Relaxed structures from a DFT study of the reaction SiCl4(g) + H* → SiCl3* + HCl(g) (exchange with a surface group; the two bonds swap partners) at a surface Si atom at a step's edge on H-covered Si(001)-2×1 with unrebonded SB steps

They can include metastable forms and reference structures, such as a clean host or a free molecule. Learned potentials proposed many of the starting structures, and made any amorphous part.

A slab (Cl4H100Si205), relaxed in r2SCAN+rVV10 with the first 128 atoms held:
309
Lattice="15.3748 0 0 0 30.7495 0 0 0 27.5" pbc="T T F"
H 1.922 0.789 6
H 5.766 0.789 6
H 9.609 0.789 6
H 13.453 0.789 6
H 1.922 3.055 6
H 5.766 3.055 6
H 9.609 3.055 6
H 13.453 3.055 6
H 1.922 4.633 6
H 5.766 4.633 6
H 9.609 4.633 6
H 13.453 4.633 6
H 1.922 6.899 6
H 5.766 6.899 6
H 9.609 6.899 6
H 13.453 6.899 6
H 1.922 8.476 6
H 5.766 8.476 6
H 9.609 8.476 6
H 13.453 8.476 6
H 1.922 10.742 6
H 5.766 10.742 6
H 9.609 10.742 6
H 13.453 10.742 6
H 1.922 12.32 6
H 5.766 12.32 6
H 9.609 12.32 6
H 13.453 12.32 6
H 1.922 14.586 6
H 5.766 14.586 6
H 9.609 14.586 6
H 13.453 14.586 6
H 1.922 16.164 6
H 5.766 16.164 6
H 9.609 16.164 6
H 13.453 16.164 6
H 1.922 18.43 6
H 5.766 18.43 6
H 9.609 18.43 6
H 13.453 18.43 6
H 1.922 20.007 6
H 5.766 20.007 6
H 9.609 20.007 6
H 13.453 20.007 6
H 1.922 22.273 6
H 5.766 22.273 6
H 9.609 22.273 6
H 13.453 22.273 6
H 1.922 23.851 6
H 5.766 23.851 6
H 9.609 23.851 6
H 13.453 23.851 6
H 1.922 26.117 6
H 5.766 26.117 6
H 9.609 26.117 6
H 13.453 26.117 6
H 1.922 27.695 6
H 5.766 27.695 6
H 9.609 27.695 6
H 13.453 27.695 6
H 1.922 29.961 6
H 5.766 29.961 6
H 9.609 29.961 6
H 13.453 29.961 6
Si 1.922 1.922 6.968
Si 5.766 1.922 6.968
Si 9.609 1.922 6.968
Si 13.453 1.922 6.968
Si 1.922 5.766 6.968
Si 5.766 5.766 6.968
Si 9.609 5.766 6.968
Si 13.453 5.766 6.968
Si 1.922 9.609 6.968
Si 5.766 9.609 6.968
Si 9.609 9.609 6.968
Si 13.453 9.609 6.968
Si 1.922 13.453 6.968
Si 5.766 13.453 6.968
Si 9.609 13.453 6.968
Si 13.453 13.453 6.968
Si 1.922 17.297 6.968
Si 5.766 17.297 6.968
Si 9.609 17.297 6.968
Si 13.453 17.297 6.968
Si 1.922 21.14 6.968
Si 5.766 21.14 6.968
Si 9.609 21.14 6.968
Si 13.453 21.14 6.968
Si 1.922 24.984 6.968
Si 5.766 24.984 6.968
Si 9.609 24.984 6.968
Si 13.453 24.984 6.968
Si 1.922 28.828 6.968
Si 5.766 28.828 6.968
Si 9.609 28.828 6.968
Si 13.453 28.828 6.968
Si 0 1.922 8.327
Si 3.844 1.922 8.327
Si 7.687 1.922 8.327
Si 11.531 1.922 8.327
Si 0 5.766 8.327
Si 3.844 5.766 8.327
Si 7.687 5.766 8.327
Si 11.531 5.766 8.327
Si 0 9.609 8.327
Si 3.844 9.609 8.327
Si 7.687 9.609 8.327
Si 11.531 9.609 8.327
Si 0 13.453 8.327
Si 3.844 13.453 8.327
Si 7.687 13.453 8.327
Si 11.531 13.453 8.327
Si 0 17.297 8.327
Si 3.844 17.297 8.327
Si 7.687 17.297 8.327
Si 11.531 17.297 8.327
Si 0 21.14 8.327
Si 3.844 21.14 8.327
Si 7.687 21.14 8.327
Si 11.531 21.14 8.327
Si 0 24.984 8.327
Si 3.844 24.984 8.327
Si 7.687 24.984 8.327
Si 11.531 24.984 8.327
Si 0 28.828 8.327
Si 3.844 28.828 8.327
Si 7.687 28.828 8.327
Si 11.531 28.828 8.327
Si 0 0.002 9.624
Si 3.844 0.002 9.624
Si 7.687 0.002 9.624
Si 11.531 0.002 9.624
Si 0 7.686 9.625
Si 3.844 7.686 9.625
Si 7.688 7.686 9.625
Si 11.531 7.686 9.625
Si 0.001 3.844 9.746
Si 3.843 3.844 9.746
Si 7.688 3.844 9.746
Si 11.53 3.844 9.746
Si 3.86 11.513 9.713
Si 7.67 11.513 9.713
Si 11.55 11.513 9.712
Si 15.358 11.513 9.714
Si 3.863 15.372 9.685
Si 7.667 15.372 9.685
Si 11.555 15.373 9.683
Si 15.355 15.372 9.686
Si 3.878 19.218 9.683
Si 7.653 19.218 9.683
Si 11.564 19.217 9.684
Si 15.34 19.218 9.683
Si 3.864 23.065 9.687
Si 7.667 23.065 9.687
Si 11.551 23.065 9.687
Si 15.354 23.065 9.687
Si 3.861 26.923 9.715
Si 7.67 26.923 9.715
Si 11.548 26.923 9.715
Si 15.358 26.923 9.715
Si 1.922 0.021 10.932
Si 5.766 0.007 10.933
Si 9.609 0.021 10.932
Si 13.453 0.007 10.933
Si 1.922 7.667 10.933
Si 5.766 7.683 10.934
Si 9.61 7.669 10.933
Si 13.453 7.681 10.933
Si 9.611 11.444 11.047
Si 1.922 15.328 10.994
Si 9.613 15.334 10.985
Si 1.922 19.217 10.954
Si 9.608 19.216 10.957
Si 1.922 23.109 10.995
Si 9.609 23.108 10.995
Si 1.922 11.443 11.052
Si 5.764 11.518 11.136
Si 13.454 11.517 11.14
Si 5.763 15.388 11.096
Si 13.454 15.385 11.1
Si 5.766 19.217 11.126
Si 13.452 19.216 11.127
Si 13.452 23.05 11.1
Si 5.766 23.05 11.1
Si 5.766 26.918 11.141
Si 13.453 26.918 11.141
Si 1.922 26.993 11.053
Si 9.609 26.993 11.053
Si 1.922 3.845 11.154
Si 5.766 3.846 11.153
Si 9.609 3.846 11.155
Si 13.453 3.845 11.152
Si 1.922 13.383 12.333
Si 9.615 13.39 12.316
Si 1.922 17.286 12.269
Si 9.608 17.282 12.272
Si 1.921 21.149 12.268
Si 9.609 21.148 12.269
Si 1.922 25.054 12.334
Si 9.609 25.053 12.335
Si 1.922 1.831 12.416
Si 5.766 1.826 12.412
Si 9.609 1.832 12.417
Si 13.453 1.826 12.411
Si 1.923 5.857 12.418
Si 5.766 5.865 12.415
Si 9.609 5.859 12.419
Si 13.452 5.863 12.413
Si 1.923 9.489 12.401
Si 5.764 9.506 12.407
Si 9.611 9.492 12.398
Si 13.453 9.503 12.409
Si 1.922 28.949 12.399
Si 5.765 28.935 12.407
Si 9.609 28.949 12.399
Si 13.453 28.935 12.408
Si 5.762 13.482 12.486
Si 13.454 13.48 12.495
Si 5.766 17.292 12.524
Si 13.452 17.291 12.525
Si 5.765 21.141 12.522
Si 13.452 21.14 12.523
Si 5.765 24.955 12.496
Si 13.452 24.954 12.496
Si -0.001 1.21 13.629
Si 3.844 1.21 13.629
Si 7.686 1.21 13.629
Si 11.532 1.21 13.629
Si -0.001 6.478 13.629
Si 3.845 6.48 13.631
Si 7.687 6.485 13.633
Si 11.532 6.48 13.631
Si 0.001 8.89 13.624
Si 3.844 8.892 13.627
Si 7.689 8.897 13.62
Si 11.53 8.893 13.626
Si 0 29.548 13.624
Si 3.843 29.548 13.624
Si 7.688 29.548 13.624
Si 11.531 29.548 13.624
Si 7.762 13.471 13.739
Si 0.072 13.479 13.768
Si 3.774 13.478 13.766
Si 11.458 13.475 13.762
Si 0.111 17.295 13.763
Si 3.733 17.295 13.762
Si 7.797 17.282 13.768
Si 11.418 17.288 13.767
Si 0.111 21.137 13.762
Si 3.732 21.137 13.761
Si 7.798 21.132 13.762
Si 11.419 21.134 13.762
Si 0.071 24.956 13.769
Si 3.772 24.956 13.769
Si 7.758 24.952 13.769
Si 11.46 24.953 13.77
H 7.79 12.22 14.551
H 11.44 12.248 14.621
H 0.089 12.26 14.638
H 3.751 12.256 14.631
H 0.087 26.172 14.641
H 3.756 26.172 14.64
H 7.775 26.167 14.644
H 11.443 26.169 14.643
H 3.847 1.738 15.025
H 7.684 1.738 15.026
H 11.534 1.738 15.025
H 15.371 1.738 15.025
H 3.847 5.952 15.028
H 7.684 5.96 15.031
H 11.535 5.952 15.028
H 15.371 5.95 15.026
H 0.008 9.42 15.02
H 3.838 9.424 15.022
H 7.698 9.435 15.012
H 11.521 9.424 15.021
Si 0.718 15.385 14.997
Si 3.129 15.384 14.998
Si 8.399 15.361 14.999
Si 10.811 15.373 15.001
Si 0.718 19.216 14.98
Si 3.126 19.216 14.979
Si 8.404 19.209 14.98
Si 10.812 19.212 14.981
Si 0.716 23.048 14.996
Si 3.127 23.048 14.996
Si 8.403 23.043 14.996
Si 10.814 23.045 14.997
H 0.008 29.018 15.019
H 3.836 29.019 15.019
H 7.695 29.018 15.019
H 11.523 29.018 15.019
H 0.182 15.403 16.39
H 3.667 15.4 16.39
H 7.857 15.369 16.39
H 11.348 15.388 16.394
H 0.182 19.217 16.373
H 3.662 19.217 16.373
H 7.869 19.214 16.374
H 11.347 19.215 16.374
H 0.18 23.03 16.389
H 3.663 23.03 16.389
H 7.867 23.028 16.39
H 11.35 23.028 16.39
Cl 5.981 11.75 16.896
Cl 9.296 11.681 17.052
Si 7.579 11.121 17.969
Cl 7.53 9.106 18.128
Cl 7.51 11.948 19.812

A slab (Cl3H99Si205), relaxed in r2SCAN+rVV10 with the first 128 atoms held:
307
Lattice="15.3748 0 0 0 30.7495 0 0 0 27.5" pbc="T T F"
H 1.922 0.789 6
H 5.766 0.789 6
H 9.609 0.789 6
H 13.453 0.789 6
H 1.922 3.055 6
H 5.766 3.055 6
H 9.609 3.055 6
H 13.453 3.055 6
H 1.922 4.633 6
H 5.766 4.633 6
H 9.609 4.633 6
H 13.453 4.633 6
H 1.922 6.899 6
H 5.766 6.899 6
H 9.609 6.899 6
H 13.453 6.899 6
H 1.922 8.476 6
H 5.766 8.476 6
H 9.609 8.476 6
H 13.453 8.476 6
H 1.922 10.742 6
H 5.766 10.742 6
H 9.609 10.742 6
H 13.453 10.742 6
H 1.922 12.32 6
H 5.766 12.32 6
H 9.609 12.32 6
H 13.453 12.32 6
H 1.922 14.586 6
H 5.766 14.586 6
H 9.609 14.586 6
H 13.453 14.586 6
H 1.922 16.164 6
H 5.766 16.164 6
H 9.609 16.164 6
H 13.453 16.164 6
H 1.922 18.43 6
H 5.766 18.43 6
H 9.609 18.43 6
H 13.453 18.43 6
H 1.922 20.007 6
H 5.766 20.007 6
H 9.609 20.007 6
H 13.453 20.007 6
H 1.922 22.273 6
H 5.766 22.273 6
H 9.609 22.273 6
H 13.453 22.273 6
H 1.922 23.851 6
H 5.766 23.851 6
H 9.609 23.851 6
H 13.453 23.851 6
H 1.922 26.117 6
H 5.766 26.117 6
H 9.609 26.117 6
H 13.453 26.117 6
H 1.922 27.695 6
H 5.766 27.695 6
H 9.609 27.695 6
H 13.453 27.695 6
H 1.922 29.961 6
H 5.766 29.961 6
H 9.609 29.961 6
H 13.453 29.961 6
Si 1.922 1.922 6.968
Si 5.766 1.922 6.968
Si 9.609 1.922 6.968
Si 13.453 1.922 6.968
Si 1.922 5.766 6.968
Si 5.766 5.766 6.968
Si 9.609 5.766 6.968
Si 13.453 5.766 6.968
Si 1.922 9.609 6.968
Si 5.766 9.609 6.968
Si 9.609 9.609 6.968
Si 13.453 9.609 6.968
Si 1.922 13.453 6.968
Si 5.766 13.453 6.968
Si 9.609 13.453 6.968
Si 13.453 13.453 6.968
Si 1.922 17.297 6.968
Si 5.766 17.297 6.968
Si 9.609 17.297 6.968
Si 13.453 17.297 6.968
Si 1.922 21.14 6.968
Si 5.766 21.14 6.968
Si 9.609 21.14 6.968
Si 13.453 21.14 6.968
Si 1.922 24.984 6.968
Si 5.766 24.984 6.968
Si 9.609 24.984 6.968
Si 13.453 24.984 6.968
Si 1.922 28.828 6.968
Si 5.766 28.828 6.968
Si 9.609 28.828 6.968
Si 13.453 28.828 6.968
Si 0 1.922 8.327
Si 3.844 1.922 8.327
Si 7.687 1.922 8.327
Si 11.531 1.922 8.327
Si 0 5.766 8.327
Si 3.844 5.766 8.327
Si 7.687 5.766 8.327
Si 11.531 5.766 8.327
Si 0 9.609 8.327
Si 3.844 9.609 8.327
Si 7.687 9.609 8.327
Si 11.531 9.609 8.327
Si 0 13.453 8.327
Si 3.844 13.453 8.327
Si 7.687 13.453 8.327
Si 11.531 13.453 8.327
Si 0 17.297 8.327
Si 3.844 17.297 8.327
Si 7.687 17.297 8.327
Si 11.531 17.297 8.327
Si 0 21.14 8.327
Si 3.844 21.14 8.327
Si 7.687 21.14 8.327
Si 11.531 21.14 8.327
Si 0 24.984 8.327
Si 3.844 24.984 8.327
Si 7.687 24.984 8.327
Si 11.531 24.984 8.327
Si 0 28.828 8.327
Si 3.844 28.828 8.327
Si 7.687 28.828 8.327
Si 11.531 28.828 8.327
Si 0 0.002 9.624
Si 3.843 0.001 9.624
Si 7.687 0.001 9.624
Si 11.531 0.001 9.624
Si -0.001 7.685 9.621
Si 3.843 7.685 9.622
Si 7.687 7.685 9.625
Si 11.536 7.684 9.619
Si 0 3.842 9.742
Si 3.838 3.84 9.738
Si 7.689 3.84 9.741
Si 11.537 3.84 9.738
Si 3.869 11.515 9.728
Si 7.668 11.514 9.728
Si 11.535 11.517 9.729
Si 15.355 11.513 9.716
Si 3.867 15.369 9.691
Si 7.668 15.366 9.699
Si 11.535 15.364 9.699
Si 15.35 15.375 9.68
Si 3.876 19.222 9.678
Si 7.654 19.221 9.678
Si 11.576 19.224 9.672
Si 15.346 19.221 9.68
Si 3.864 23.067 9.685
Si 7.668 23.067 9.685
Si 11.554 23.067 9.684
Si 15.357 23.066 9.685
Si 3.86 26.924 9.713
Si 7.67 26.924 9.713
Si 11.549 26.924 9.713
Si 15.359 26.924 9.713
Si 1.922 0.019 10.932
Si 5.765 0.002 10.932
Si 9.609 0.016 10.931
Si 13.453 0.006 10.932
Si 1.92 7.663 10.926
Si 5.762 7.675 10.931
Si 9.617 7.652 10.921
Si 13.454 7.681 10.931
Si 9.621 19.236 10.93
Si 1.916 15.338 10.985
Si 9.595 15.299 11.038
Si 1.925 19.223 10.954
Si 1.923 23.112 10.994
Si 9.612 23.116 10.989
Si 9.61 26.997 11.048
Si 1.919 3.838 11.148
Si 5.759 3.826 11.134
Si 9.618 3.826 11.137
Si 13.455 3.841 11.148
Si 1.92 11.445 11.054
Si 9.595 11.439 11.089
Si 13.448 11.521 11.144
Si 5.766 15.375 11.119
Si 13.451 15.397 11.092
Si 5.762 19.228 11.116
Si 13.46 19.231 11.118
Si 5.766 23.057 11.098
Si 13.456 23.058 11.097
Si 5.765 26.921 11.138
Si 13.455 26.922 11.138
Si 1.922 26.995 11.051
Si 5.774 11.509 11.177
Si 9.632 17.31 12.235
Si 1.904 13.398 12.318
Si 1.926 17.291 12.268
Si 1.924 21.155 12.268
Si 9.614 21.16 12.261
Si 1.923 25.057 12.334
Si 9.612 25.061 12.329
Si 1.922 1.829 12.416
Si 5.764 1.82 12.408
Si 9.611 1.825 12.413
Si 13.453 1.825 12.411
Si 1.917 5.849 12.407
Si 5.753 5.835 12.385
Si 9.625 5.829 12.39
Si 13.455 5.858 12.406
Si 1.92 9.481 12.393
Si 5.769 9.476 12.433
Si 9.613 9.458 12.402
Si 13.452 9.5 12.409
Si 9.586 13.35 12.437
Si 1.922 28.949 12.399
Si 5.765 28.933 12.408
Si 9.609 28.948 12.4
Si 13.453 28.936 12.407
Si 13.45 13.497 12.486
Si 5.758 17.308 12.51
Si 13.463 17.311 12.509
Si 5.766 21.151 12.519
Si 13.457 21.153 12.518
Si 5.766 24.961 12.494
Si 13.456 24.962 12.493
Si 5.752 13.477 12.551
Si -0.001 1.21 13.629
Si 3.844 1.209 13.628
Si 7.687 1.211 13.626
Si 11.533 1.209 13.628
Si 7.689 6.398 13.584
Si 0 6.473 13.625
Si 3.842 6.452 13.617
Si 11.532 6.461 13.622
Si 7.701 8.787 13.598
Si 0.001 8.885 13.621
Si 3.829 8.859 13.623
Si 11.535 8.871 13.626
Si 0.001 29.548 13.624
Si 3.843 29.547 13.624
Si 7.688 29.548 13.624
Si 11.531 29.547 13.624
Si 11.434 17.335 13.74
Si 7.813 17.398 13.693
Si 0.063 13.494 13.763
Si 3.728 13.488 13.774
Si 11.488 13.505 13.801
Si 0.113 17.308 13.757
Si 3.734 17.303 13.766
Si 0.113 21.146 13.76
Si 3.735 21.145 13.761
Si 7.802 21.181 13.753
Si 11.424 21.162 13.755
Si 0.073 24.962 13.768
Si 3.774 24.962 13.768
Si 7.76 24.984 13.763
Si 11.463 24.972 13.763
Si 7.722 13.58 13.898
H 0.081 12.273 14.629
H 3.64 12.267 14.628
H 0.09 26.181 14.637
H 3.757 26.18 14.638
H 7.777 26.213 14.616
H 11.446 26.194 14.627
H 11.557 12.315 14.699
H 3.848 1.738 15.024
H 7.685 1.74 15.022
H 11.533 1.738 15.024
H 15.372 1.739 15.025
H -0.001 5.942 15.021
H 3.846 5.919 15.012
H 7.688 5.881 14.984
H 11.531 5.925 15.016
H 7.757 9.183 15.021
H 0.012 9.415 15.016
H 3.772 9.361 15.024
H 11.54 9.393 15.023
Si 0.705 15.398 14.997
Si 3.115 15.398 15.005
Si 10.841 15.441 14.988
Si 8.438 15.56 14.966
Si 0.719 19.226 14.978
Si 3.126 19.226 14.98
Si 10.819 19.245 14.971
Si 8.413 19.271 14.965
Si 0.718 23.056 14.997
Si 3.129 23.055 14.996
Si 8.407 23.084 14.994
Si 10.818 23.07 14.993
H 0.008 29.017 15.019
H 3.835 29.017 15.02
H 7.695 29.02 15.02
H 11.524 29.018 15.019
Cl 5.935 11.023 15.854
Si 7.577 12.251 15.853
Cl 9.292 11.177 16.186
H 7.915 15.702 16.348
H 0.16 15.418 16.386
H 3.655 15.408 16.396
H 11.357 15.478 16.387
H 0.181 19.223 16.371
H 3.662 19.225 16.373
H 7.861 19.225 16.351
H 11.357 19.234 16.363
H 0.181 23.034 16.389
H 3.666 23.035 16.389
H 7.868 23.049 16.385
H 11.355 23.045 16.385
Cl 7.31 13.356 17.563
